Relaxed structures: Pd8Al21 with Au on 8 of 16 Pd sites

The cell and atoms relaxed within their starting symmetry. The learned potential PET-MAD chose the sites of any additives.

The crystal (Al42Au8Pd8), relaxed in r2SCAN:
{"group": "I4_1/a", "origin": 2, "cell": {"a": 13.113, "c": 10.831}, "sites": [["Al", "4a", 0, 0.25, 0.125], ["Al", "16f", 0.0085, 0.0295, 0.1551], ["Al", "16f", 0.0523, 0.3374, 0.7241], ["Al", "16f", 0.0696, 0.3458, 0.3585], ["Al", "16f", 0.0852, 0.0005, 0.4271], ["Al", "16f", 0.2096, 0.4728, 0.1576], ["Au", "16f", 0.0944, 0.3866, 0.9764], ["Pd", "16f", 0.1008, 0.037, 0.6631]]}
